Relaxed structures: La3GaO

In La3GaO, a fraction x of the Ga atoms was replaced by Fe. Every composition used one cell of 10 atoms with 2 of these sites, and the atoms and the lattice relaxed.

La3GaO (Pm-3m), relaxed in PBEsol (our DFT code):
{"group": "Pm-3m", "cell": {"a": 4.939}, "sites": [["Ga", "1a", 0, 0, 0], ["La", "3c", 0, 0.5, 0.5], ["O", "1b", 0.5, 0.5, 0.5]]}

La3GaO (Pm-3m), relaxed in LDA+U (VASP):
{"group": "Pm-3m", "cell": {"a": 4.895}, "sites": [["Ga", "1a", 0, 0, 0], ["La", "3c", 0, 0.5, 0.5], ["O", "1b", 0.5, 0.5, 0.5]]}

La6GaFeO2 (Fm-3m), spin-polarized, not the ground state, relaxed in LDA+U (VASP):
{"group": "Fm-3m", "cell": {"a": 9.797}, "sites": [["Fe", "4a", 0, 0, 0], ["Ga", "4b", 0, 0, 0.5], ["La", "24d", 0, 0.25, 0.25], ["O", "8c", 0.25, 0.25, 0.25]]}

La6GaFeO2 (Fm-3m), spin-polarized, not the ground state, relaxed in r2SCAN (our DFT code):
{"group": "Fm-3m", "cell": {"a": 10.034}, "sites": [["Fe", "4a", 0, 0, 0], ["Ga", "4b", 0, 0, 0.5], ["La", "24d", 0, 0.25, 0.25], ["O", "8c", 0.25, 0.25, 0.25]]}

La3FeO (Pm-3m), spin-polarized, relaxed in PBEsol (our DFT code):
{"group": "Pm-3m", "cell": {"a": 4.917}, "sites": [["Fe", "1a", 0, 0, 0], ["La", "3c", 0, 0.5, 0.5], ["O", "1b", 0.5, 0.5, 0.5]]}

La3FeO (Pm-3m), spin-polarized, relaxed in LDA+U (VASP) (doubtful):
{"group": "Pm-3m", "cell": {"a": 4.909}, "sites": [["Fe", "1a", 0, 0, 0], ["La", "3c", 0, 0.5, 0.5], ["O", "1b", 0.5, 0.5, 0.5]]}

La3FeO (Pm-3m), spin-polarized, relaxed in r2SCAN (our DFT code):
{"group": "Pm-3m", "cell": {"a": 5.019}, "sites": [["Fe", "1a", 0, 0, 0], ["La", "3c", 0, 0.5, 0.5], ["O", "1b", 0.5, 0.5, 0.5]]}
